Relaxed surfaces of Ba3Sn2 (R-3)

Miller indices refer to the conventional cell with roughly a = 10.6 Å, c = 19.6 Å. A slab's termination, or an adsorbate's site, needn't be the most stable one. Unless it was free, the lattice is the bulk crystal's, which may come from another functional.

A (10-11) slab (18 Ba and 12 Sn atoms, net moment 3.1 μB), relaxed in r2SCAN:
30
Lattice="9.1031 0 0 -2.504 8.7519 0 0 0 31.4357" pbc="T T F"
Sn 3.962 2.797 8.114
Ba 5.574 5.81 8.348
Ba 1.178 4.697 8.714
Ba 6.921 1.52 9.61
Ba 2.59 0.127 10.048
Sn 3.212 7.106 10.446
Sn 7.616 4.856 11.063
Ba 4.132 3.711 11.516
Sn 0.579 2.637 11.582
Sn 5.078 0.383 12.616
Ba 5.719 7.464 12.863
Ba 1.247 5.882 13.146
Ba 7.236 2.964 14.147
Ba 2.451 1.668 14.77
Sn 4.222 4.768 15.005
Sn 1.465 4.672 16.431
Ba 3.235 7.772 16.665
Ba -1.55 6.477 17.288
Ba 4.44 3.558 18.29
Ba -0.033 1.976 18.573
Sn 3.113 0.305 18.82
Ba 1.555 5.729 19.92
Sn 5.107 6.803 19.854
Sn 7.173 4.584 20.372
Sn 2.474 2.334 20.99
Ba 5.601 0.561 21.388
Ba -1.235 7.92 21.825
Ba 4.509 4.743 22.721
Ba 0.112 3.631 23.088
Sn 1.725 6.643 23.321
